Relaxed surfaces of TiNb2O7 (C2/m)

Miller indices refer to the conventional cell with roughly a = 20.4 Å, b = 3.8 Å, c = 11.9 Å, beta = 120.2°. A slab's termination, or an adsorbate's site, needn't be the most stable one. Unless it was free, the lattice is the bulk crystal's, which may come from another functional.

A (001) slab (12 Nb, 42 O and 6 Ti atoms), relaxed in r2SCAN+U with the first 16 atoms held:
60
Lattice="7.5247 0 0 -1.8812 10.2226 0 0 0 23.5879" pbc="T T F"
O 0 1.953 10.419
O 3.762 1.953 10.419
Nb 1.881 6.52 10.368
Nb 5.643 6.52 10.368
Ti 0 0 10.549
O 1.881 0 10.549
Ti 3.762 0 10.549
O 5.643 0 10.549
O 1.881 4.256 10.538
O 5.643 4.256 10.538
O 0 5.967 10.559
O 3.762 5.967 10.559
Nb 0 3.703 10.729
Nb 3.762 3.703 10.729
O 1.881 8.27 10.679
O 5.643 8.27 10.679
O 1.878 0.068 6.227
O 5.64 0.07 6.213
O 1.879 8.258 6.247
O 5.639 8.259 6.247
O 0.002 5.998 6.347
O 3.765 5.997 6.346
O -0.002 2.055 6.411
O 3.761 2.054 6.411
O 1.883 4.329 6.357
O 5.645 4.33 6.358
Ti 1.888 6.533 6.674
Ti 5.649 6.533 6.674
Nb 1.881 10.205 6.739
Nb 5.641 10.204 6.739
Nb -0.001 3.848 6.826
Nb 3.761 3.848 6.826
O 1.884 6.515 8.474
O 5.644 6.514 8.474
O 1.886 10.124 8.498
O 5.639 10.123 8.498
O -0.001 3.925 8.59
O 3.758 3.928 8.59
O 1.885 6.295 12.508
O 5.647 6.295 12.509
O -0.001 0.099 12.598
O 3.76 0.096 12.599
O 0.002 3.705 12.624
O 3.764 3.707 12.624
Nb 1.889 6.372 14.271
Nb 5.651 6.373 14.272
Nb -0.003 0.017 14.357
Nb 3.759 0.015 14.357
Ti 0.002 3.688 14.424
Ti 3.764 3.688 14.423
O 0.007 5.889 14.741
O 3.769 5.889 14.739
O 1.881 8.166 14.688
O 5.643 8.166 14.687
O 3.769 1.962 14.849
O 1.887 4.224 14.752
O 5.65 4.223 14.751
O 0.007 1.962 14.852
O 3.764 10.15 14.874
O 0.001 10.151 14.875

A (001) slab with H2O added as an adsorbate (2 H, 12 Nb, 43 O and 6 Ti atoms), relaxed in r2SCAN+U with the first 22 atoms held:
63
Lattice="7.5247 0 0 -1.8812 10.2226 0 0 0 23.5879" pbc="T T F"
O 1.878 0.068 6.227
O 5.64 0.07 6.213
O 1.879 8.258 6.247
O 5.639 8.259 6.247
O 0.002 5.998 6.347
O 3.765 5.997 6.346
O -0.002 2.055 6.411
O 3.761 2.054 6.411
O 1.883 4.329 6.357
O 5.645 4.33 6.358
Ti 1.888 6.533 6.674
Ti 5.649 6.533 6.674
Nb 1.881 10.205 6.739
Nb 5.641 10.204 6.739
Nb -0.001 3.848 6.826
Nb 3.761 3.848 6.826
O 1.884 6.515 8.474
O 5.644 6.514 8.474
O 1.886 10.124 8.498
O 5.639 10.123 8.498
O -0.001 3.925 8.59
O 3.758 3.928 8.59
Nb 1.867 6.543 10.378
Nb 5.629 6.544 10.377
Ti 0.183 0.024 10.533
O 1.889 0.037 10.534
Ti 3.944 0.019 10.54
O 5.65 0.031 10.542
O -0.004 1.983 10.527
O 3.759 1.976 10.477
O 5.628 4.274 10.546
O -0.011 5.999 10.55
O 3.75 5.998 10.533
O 1.866 4.273 10.559
O 1.862 8.293 10.608
O 5.632 8.293 10.594
Nb 3.743 3.727 10.694
Nb -0.023 3.737 10.759
O 1.893 6.367 12.502
O 5.621 6.364 12.501
O 0.021 0.01 12.58
O 3.781 0.084 12.595
O -0.028 3.816 12.65
O 3.765 3.771 12.602
Nb 1.878 6.412 14.269
Nb 5.638 6.393 14.269
Nb -1.866 10.218 14.337
Nb 3.777 0.043 14.354
Ti 3.749 3.724 14.385
Ti 0.01 3.717 14.479
O 1.889 4.254 14.719
O -0.005 5.941 14.71
O 3.752 5.923 14.742
O 1.888 8.197 14.715
O 5.631 8.174 14.74
O 0.019 1.951 14.76
O 3.762 1.989 14.835
O 5.613 4.264 14.764
O 0.005 10.163 14.877
O 3.769 10.181 14.877
O -0.098 3.804 16.779
H 6.469 3.716 16.865
H 0.257 2.934 16.996

A (001) slab with H2O added as an adsorbate (2 H, 12 Nb, 43 O and 6 Ti atoms), relaxed in r2SCAN+U with the first 22 atoms held:
63
Lattice="7.5247 0 0 -1.8812 10.2226 0 0 0 23.5879" pbc="T T F"
O 1.878 0.068 6.227
O 5.64 0.07 6.213
O 1.879 8.258 6.247
O 5.639 8.259 6.247
O 0.002 5.998 6.347
O 3.765 5.997 6.346
O -0.002 2.055 6.411
O 3.761 2.054 6.411
O 1.883 4.329 6.357
O 5.645 4.33 6.358
Ti 1.888 6.533 6.674
Ti 5.649 6.533 6.674
Nb 1.881 10.205 6.739
Nb 5.641 10.204 6.739
Nb -0.001 3.848 6.826
Nb 3.761 3.848 6.826
O 1.884 6.515 8.474
O 5.644 6.514 8.474
O 1.886 10.124 8.498
O 5.639 10.123 8.498
O -0.001 3.925 8.59
O 3.758 3.928 8.59
Nb 1.866 6.539 10.378
Nb 5.629 6.54 10.378
Ti 0.184 0.015 10.532
O 1.89 0.026 10.537
O -0.008 1.974 10.476
O 3.758 1.971 10.495
O 1.865 4.265 10.543
O 5.628 4.266 10.541
O -0.013 5.992 10.537
O 3.75 5.995 10.539
Ti 3.942 0.012 10.59
O 5.647 0.021 10.561
O 1.862 8.285 10.624
O 5.631 8.287 10.611
Nb -0.022 3.723 10.7
Nb 3.741 3.722 10.7
O 1.873 6.332 12.5
O 5.637 6.346 12.503
O 0.033 0.087 12.568
O 3.782 0.067 12.642
O -0.015 3.775 12.61
O 3.752 3.784 12.606
Nb 0.019 0.046 14.327
Nb 1.874 6.393 14.267
Nb 5.637 6.407 14.27
Nb 3.79 0.02 14.42
Ti -0.015 3.727 14.396
Ti 3.753 3.731 14.393
O 1.871 4.255 14.749
O -0.01 5.922 14.739
O 3.755 5.924 14.737
O 1.868 8.178 14.694
O 5.635 8.194 14.697
O -0.007 1.994 14.821
O 3.762 2.006 14.826
O 5.635 4.261 14.75
O -0.028 10.187 14.889
O 3.788 10.185 14.865
O 3.698 0.022 16.861
H 2.772 0.285 16.945
H 4.218 0.797 17.1

A (001) slab with H2O added as an adsorbate (2 H, 12 Nb, 43 O and 6 Ti atoms), relaxed in r2SCAN+U with the first 22 atoms held:
63
Lattice="7.5247 0 0 -1.8812 10.2226 0 0 0 23.5879" pbc="T T F"
O 1.878 0.068 6.227
O 5.64 0.07 6.213
O 1.879 8.258 6.247
O 5.639 8.259 6.247
O 0.002 5.998 6.347
O 3.765 5.997 6.346
O -0.002 2.055 6.411
O 3.761 2.054 6.411
O 1.883 4.329 6.357
O 5.645 4.33 6.358
Ti 1.888 6.533 6.674
Ti 5.649 6.533 6.674
Nb 1.881 10.205 6.739
Nb 5.641 10.204 6.739
Nb -0.001 3.848 6.826
Nb 3.761 3.848 6.826
O 1.884 6.515 8.474
O 5.644 6.514 8.474
O 1.886 10.124 8.498
O 5.639 10.123 8.498
O -0.001 3.925 8.59
O 3.758 3.928 8.59
Nb 1.867 6.544 10.377
Nb 5.63 6.544 10.376
Ti 0.184 0.024 10.532
O 1.89 0.033 10.533
Ti 3.946 0.018 10.539
O 5.651 0.033 10.54
O -0.002 1.984 10.528
O 3.756 1.976 10.479
O 5.628 4.273 10.545
O -0.011 6 10.549
O 3.75 5.998 10.534
O 1.866 4.274 10.563
O 1.866 8.293 10.609
O 5.632 8.293 10.596
Nb 3.743 3.727 10.693
Nb -0.023 3.737 10.762
O 1.888 6.368 12.503
O 5.622 6.362 12.501
O 0.022 0.014 12.579
O 3.783 0.083 12.593
O 3.771 3.771 12.604
O -0.032 3.812 12.654
Nb 1.877 6.414 14.269
Nb 5.638 6.393 14.268
Nb -1.864 10.216 14.336
Nb 3.779 0.044 14.352
Ti 3.752 3.724 14.385
Ti 0.019 3.713 14.482
O 1.892 4.254 14.717
O -0.004 5.941 14.716
O 3.752 5.928 14.741
O 1.886 8.199 14.714
O 5.633 8.175 14.737
O 0.023 1.949 14.77
O 3.764 1.988 14.833
O 5.612 4.267 14.774
O 0.006 10.164 14.874
O 3.772 10.18 14.875
O -0.129 3.806 16.772
H 6.431 3.857 16.81
H 0.085 2.893 17.002

A (001) slab with H2O added as an adsorbate (2 H, 12 Nb, 43 O and 6 Ti atoms), relaxed in r2SCAN+U with the first 22 atoms held:
63
Lattice="7.5247 0 0 -1.8812 10.2226 0 0 0 23.5879" pbc="T T F"
O 1.878 0.068 6.227
O 5.64 0.07 6.213
O 1.879 8.258 6.247
O 5.639 8.259 6.247
O 0.002 5.998 6.347
O 3.765 5.997 6.346
O -0.002 2.055 6.411
O 3.761 2.054 6.411
O 1.883 4.329 6.357
O 5.645 4.33 6.358
Ti 1.888 6.533 6.674
Ti 5.649 6.533 6.674
Nb 1.881 10.205 6.739
Nb 5.641 10.204 6.739
Nb -0.001 3.848 6.826
Nb 3.761 3.848 6.826
O 1.884 6.515 8.474
O 5.644 6.514 8.474
O 1.886 10.124 8.498
O 5.639 10.123 8.498
O -0.001 3.925 8.59
O 3.758 3.928 8.59
Nb 1.868 6.538 10.396
Nb 5.629 6.539 10.377
Ti 0.184 0.013 10.541
O 1.887 0.023 10.536
Ti 3.947 0.016 10.538
O 5.651 0.021 10.541
O -0.006 1.97 10.478
O 3.758 1.972 10.465
O 5.629 4.267 10.535
O -0.011 5.993 10.549
O 3.75 5.99 10.535
O 1.865 4.264 10.551
O 1.866 8.286 10.627
O 5.63 8.288 10.605
Nb -0.022 3.721 10.7
Nb 3.742 3.722 10.697
O 1.895 6.344 12.538
O 5.617 6.357 12.491
O 0.02 0.064 12.592
O 3.777 0.115 12.576
O -0.026 3.763 12.605
O 3.768 3.762 12.602
Nb 3.771 0.064 14.336
Nb 1.872 6.412 14.322
Nb 5.638 6.401 14.259
Nb 0.009 0.037 14.352
Ti -0.008 3.72 14.391
Ti 3.752 3.727 14.388
O 1.875 4.239 14.715
O 5.639 4.255 14.744
O -0.02 5.914 14.692
O 3.771 5.908 14.749
O 1.862 8.229 14.676
O 5.635 8.183 14.73
O -0.01 1.981 14.809
O 3.762 1.995 14.83
O -0.002 10.184 14.874
O 3.757 10.176 14.872
O 1.903 6.472 16.786
H 1.804 7.428 16.881
H 2.822 6.293 17.013

A (001) slab with NH3 added as an adsorbate (3 H, 1 N, 12 Nb, 42 O and 6 Ti atoms), relaxed in r2SCAN+U with the first 22 atoms held:
64
Lattice="7.5247 0 0 -1.8812 10.2226 0 0 0 23.5879" pbc="T T F"
O 1.878 0.068 6.227
O 5.64 0.07 6.213
O 1.879 8.258 6.247
O 5.639 8.259 6.247
O 0.002 5.998 6.347
O 3.765 5.997 6.346
O -0.002 2.055 6.411
O 3.761 2.054 6.411
O 1.883 4.329 6.357
O 5.645 4.33 6.358
Ti 1.888 6.533 6.674
Ti 5.649 6.533 6.674
Nb 1.881 10.205 6.739
Nb 5.641 10.204 6.739
Nb -0.001 3.848 6.826
Nb 3.761 3.848 6.826
O 1.884 6.515 8.474
O 5.644 6.514 8.474
O 1.886 10.124 8.498
O 5.639 10.123 8.498
O -0.001 3.925 8.59
O 3.758 3.928 8.59
Nb 1.867 6.543 10.374
Nb 5.63 6.546 10.373
Ti 0.182 0.028 10.531
O 1.888 0.038 10.535
Ti 3.944 0.017 10.538
O 5.648 0.031 10.543
O 3.758 1.976 10.48
O -0.011 6.001 10.548
O 3.751 6.002 10.54
O -0.005 1.985 10.551
O 1.868 4.277 10.557
O 5.627 4.276 10.556
O 1.863 8.293 10.611
O 5.632 8.294 10.589
Nb 3.742 3.728 10.689
Nb -0.021 3.742 10.783
O 1.879 6.366 12.503
O 5.635 6.375 12.504
O 3.778 0.082 12.597
O 3.751 3.768 12.604
O -1.862 10.203 12.583
O -0.013 3.84 12.661
Nb 1.876 6.409 14.267
Nb 5.642 6.385 14.269
Nb -1.871 10.195 14.338
Nb 3.773 0.043 14.355
Ti 3.749 3.723 14.382
Ti -0.003 3.693 14.515
O 0.003 1.934 14.745
O 1.896 4.26 14.745
O 5.615 4.265 14.745
O 3.754 5.926 14.743
O 1.887 8.193 14.723
O 3.756 1.986 14.842
O -0.003 5.959 14.758
O 5.624 8.165 14.763
O 0 10.158 14.883
O 3.763 10.173 14.882
N -0.005 3.78 16.796
H 0.819 3.296 17.132
H 6.7 3.289 17.133
H -0.007 4.72 17.17

A (001) slab with NH3 added as an adsorbate (3 H, 1 N, 12 Nb, 42 O and 6 Ti atoms), relaxed in r2SCAN+U with the first 22 atoms held:
64
Lattice="7.5247 0 0 -1.8812 10.2226 0 0 0 23.5879" pbc="T T F"
O 1.878 0.068 6.227
O 5.64 0.07 6.213
O 1.879 8.258 6.247
O 5.639 8.259 6.247
O 0.002 5.998 6.347
O 3.765 5.997 6.346
O -0.002 2.055 6.411
O 3.761 2.054 6.411
O 1.883 4.329 6.357
O 5.645 4.33 6.358
Ti 1.888 6.533 6.674
Ti 5.649 6.533 6.674
Nb 1.881 10.205 6.739
Nb 5.641 10.204 6.739
Nb -0.001 3.848 6.826
Nb 3.761 3.848 6.826
O 1.884 6.515 8.474
O 5.644 6.514 8.474
O 1.886 10.124 8.498
O 5.639 10.123 8.498
O -0.001 3.925 8.59
O 3.758 3.928 8.59
Nb 1.868 6.538 10.407
Nb 5.629 6.538 10.375
Ti 0.182 0.01 10.539
O 1.887 0.018 10.537
Ti 3.946 0.016 10.536
O 5.651 0.022 10.542
O -0.005 1.967 10.479
O 3.756 1.972 10.452
O 1.865 4.259 10.545
O 5.628 4.264 10.537
O -0.012 5.99 10.538
O 3.751 5.988 10.54
O 1.869 8.287 10.638
O 5.626 8.287 10.603
Nb -0.022 3.719 10.693
Nb 3.741 3.719 10.693
O 1.876 6.32 12.534
O 5.639 6.363 12.489
O 0.021 0.06 12.594
O 3.777 0.153 12.574
O 3.762 3.749 12.601
O -0.023 3.765 12.6
Nb 3.773 0.081 14.332
Nb 1.875 6.43 14.33
Nb 5.641 6.401 14.256
Nb 0.011 0.037 14.353
Ti -0.007 3.719 14.382
Ti 3.748 3.733 14.384
O 1.871 8.248 14.618
O 1.872 4.228 14.735
O 5.639 4.259 14.745
O -0.02 5.911 14.717
O 3.772 5.909 14.715
O 5.639 8.182 14.746
O -0.011 1.982 14.812
O 3.768 2.006 14.85
O 0.002 10.19 14.878
O 3.76 10.181 14.874
N 1.871 6.478 16.775
H 1.048 6.981 17.084
H 2.685 6.986 17.098
H 1.87 5.563 17.208

A (001) slab (12 Nb, 42 O and 6 Ti atoms), relaxed in r2SCAN+U with the first 22 atoms held:
60
Lattice="7.5247 0 0 -1.8812 10.2226 0 0 0 23.5879" pbc="T T F"
O 1.878 0.068 6.227
O 5.64 0.07 6.213
O 1.879 8.258 6.247
O 5.639 8.259 6.247
O 0.002 5.998 6.347
O 3.765 5.997 6.346
O -0.002 2.055 6.411
O 3.761 2.054 6.411
O 1.883 4.329 6.357
O 5.645 4.33 6.358
Ti 1.888 6.533 6.674
Ti 5.649 6.533 6.674
Nb 1.881 10.205 6.739
Nb 5.641 10.204 6.739
Nb -0.001 3.848 6.826
Nb 3.761 3.848 6.826
O 1.884 6.515 8.474
O 5.644 6.514 8.474
O 1.886 10.124 8.498
O 5.639 10.123 8.498
O -0.001 3.925 8.59
O 3.758 3.928 8.59
Nb 1.867 6.541 10.381
Nb 5.629 6.541 10.381
Ti 0.181 0.016 10.546
O 1.887 0.026 10.537
Ti 3.944 0.016 10.546
O 5.649 0.027 10.543
O -0.005 1.974 10.488
O 3.756 1.975 10.487
O 1.866 4.269 10.545
O 5.628 4.268 10.544
O -0.011 5.995 10.539
O 3.751 5.995 10.542
O 1.866 8.289 10.61
O 5.627 8.289 10.61
Nb -0.021 3.726 10.707
Nb 3.741 3.726 10.707
O 1.876 6.353 12.506
O 5.641 6.353 12.506
O 0.021 0.067 12.592
O 3.778 0.069 12.592
O -0.012 3.782 12.612
O 3.75 3.781 12.612
Nb 1.878 6.404 14.275
Nb 5.641 6.404 14.275
Nb 0.013 0.038 14.353
Nb 3.774 0.038 14.353
Ti -0.01 3.724 14.402
Ti 3.753 3.723 14.403
O 1.875 4.257 14.743
O 5.637 4.257 14.743
O -0.004 5.922 14.738
O 3.758 5.922 14.736
O 1.876 8.189 14.714
O 5.638 8.189 14.714
O -0.002 1.986 14.807
O 3.76 1.987 14.807
O 0.001 10.175 14.872
O 3.764 10.176 14.869
